Relaxed crystal structures

W3Cr (Fm-3m), relaxed in r2SCAN:
{"group": "Fm-3m", "cell": {"a": 6.199}, "sites": [["W", "4a", 0, 0, 0], ["W", "8c", 0.25, 0.25, 0.25], ["Cr", "4b", 0.5, 0.5, 0.5]]}

W3Cr5 (Amm2), relaxed in PBEsol:
{"group": "Amm2", "cell": {"a": 5.928, "b": 8.378, "c": 8.387}, "sites": [["W", "2a", 0, 0, 0], ["W", "2b", 0.5, 0, 0.4849], ["W", "4c", 0.2558, 0, 0.744], ["W", "4d", 0, 0.2426, 0.246], ["Cr", "2a", 0, 0, 0.4917], ["Cr", "2b", 0.5, 0, 1.0002], ["Cr", "4c", 0.2569, 0, 0.2428], ["Cr", "4e", 0.5, 0.2452, 0.2421], ["Cr", "8f", 0.256, 0.2497, 0.9943]]}

WMo (Cmmm), relaxed in PBEsol:
{"group": "Cmmm", "cell": {"a": 3.141, "b": 4.447, "c": 4.443}, "sites": [["W", "2a", 0, 0, 0], ["Mo", "2c", 0.5, 0, 0.5]]}
